Relaxed crystal structures

YCo3Si (I-4m2), relaxed in r2SCAN:
{"group": "I-4m2", "cell": {"a": 3.925, "c": 9.523}, "sites": [["Y", "2a", 0, 0, 0], ["Co", "2c", 0, 0.5, 0.25], ["Co", "4e", 0, 0, 0.382], ["Si", "2d", 0, 0.5, 0.75]]}

YCo3Si (I4mm), relaxed in r2SCAN:
{"group": "I4mm", "cell": {"a": 3.94, "c": 9.476}, "sites": [["Y", "2a", 0, 0, 0], ["Co", "4b", 0, 0.5, 0.2499], ["Co", "2a", 0, 0, 0.3731], ["Si", "2a", 0, 0, 0.6214]]}

YCo3Si (P4/nmm), relaxed in r2SCAN:
{"group": "P4/nmm", "origin": 1, "cell": {"a": 3.987, "c": 9.489}, "sites": [["Y", "2c", 0, 0.5, 0.6283], ["Co", "2c", 0, 0.5, 0.0016], ["Co", "4f", 0, 0, 0.1419], ["Si", "2c", 0, 0.5, 0.2891]]}

YCo3Si (R-3m), relaxed in r2SCAN:
{"group": "R-3m", "cell": {"a": 5.126, "c": 55.295}, "sites": [["Y", "6c", 0, 0, 0.0332], ["Y", "6c", 0, 0, 0.0948], ["Y", "6c", 0, 0, 0.1553], ["Co", "3b", 0, 0, 0.5], ["Co", "9e", 0.5, 0, 0], ["Co", "18h", 0.5005, 0.4995, 0.0662], ["Co", "18h", 0.4986, 0.5014, 0.1309], ["Si", "6c", 0, 0, 0.3669], ["Co", "6c", 0, 0, 0.3002], ["Si", "6c", 0, 0, 0.4314], ["Si", "6c", 0, 0, 0.2347]]}

YCo3Si (P4/nmm), relaxed in r2SCAN:
{"group": "P4/nmm", "origin": 2, "cell": {"a": 3.995, "c": 74.679}, "sites": [["Y", "2c", 0.25, 0.25, 0.0275], ["Y", "2c", 0.25, 0.25, 0.1151], ["Y", "2c", 0.25, 0.25, 0.2027], ["Y", "2c", 0.25, 0.25, 0.2906], ["Y", "2c", 0.25, 0.25, 0.6768], ["Y", "2c", 0.25, 0.25, 0.7647], ["Y", "2c", 0.25, 0.25, 0.8523], ["Y", "2c", 0.25, 0.25, 0.9399], ["Co", "2a", 0.75, 0.25, 0], ["Co", "2b", 0.75, 0.25, 0.5], ["Co", "2c", 0.25, 0.25, 0.37], ["Co", "2c", 0.25, 0.25, 0.4072], ["Co", "2c", 0.25, 0.25, 0.4444], ["Co", "2c", 0.25, 0.25, 0.4814], ["Co", "2c", 0.25, 0.25, 0.5186], ["Co", "2c", 0.25, 0.25, 0.5557], ["Co", "2c", 0.25, 0.25, 0.5926], ["Co", "2c", 0.25, 0.25, 0.6299], ["Co", "4f", 0.75, 0.25, 0.0877], ["Co", "4f", 0.75, 0.25, 0.1752], ["Co", "4f", 0.75, 0.25, 0.2628], ["Co", "4f", 0.75, 0.25, 0.3521], ["Co", "4f", 0.75, 0.25, 0.3886], ["Co", "4f", 0.75, 0.25, 0.4257], ["Co", "4f", 0.75, 0.25, 0.4629], ["Si", "2c", 0.25, 0.25, 0.0718], ["Si", "2c", 0.25, 0.25, 0.1594], ["Si", "2c", 0.25, 0.25, 0.247], ["Si", "2c", 0.25, 0.25, 0.3336], ["Si", "2c", 0.25, 0.25, 0.7213], ["Si", "2c", 0.25, 0.25, 0.8089], ["Si", "2c", 0.25, 0.25, 0.8965], ["Si", "2c", 0.25, 0.25, 0.9841]]}

YCo3Si (Imma), relaxed in r2SCAN:
{"group": "Imma", "cell": {"a": 4.004, "b": 3.907, "c": 19.618}, "sites": [["Y", "4e", 0, 0.25, 0.5908], ["Si", "4e", 0, 0.25, 0.0344], ["Co", "4e", 0, 0.25, 0.1516], ["Co", "4e", 0, 0.25, 0.784], ["Co", "4e", 0, 0.25, 0.2868]]}

YCo3Si (P4/nmm), relaxed in r2SCAN:
{"group": "P4/nmm", "origin": 2, "cell": {"a": 3.896, "c": 9.58}, "sites": [["Y", "2c", 0.25, 0.25, 0.2482], ["Co", "2a", 0.75, 0.25, 0], ["Co", "2b", 0.75, 0.25, 0.5], ["Co", "2c", 0.25, 0.25, 0.6243], ["Si", "2c", 0.25, 0.25, 0.875]]}
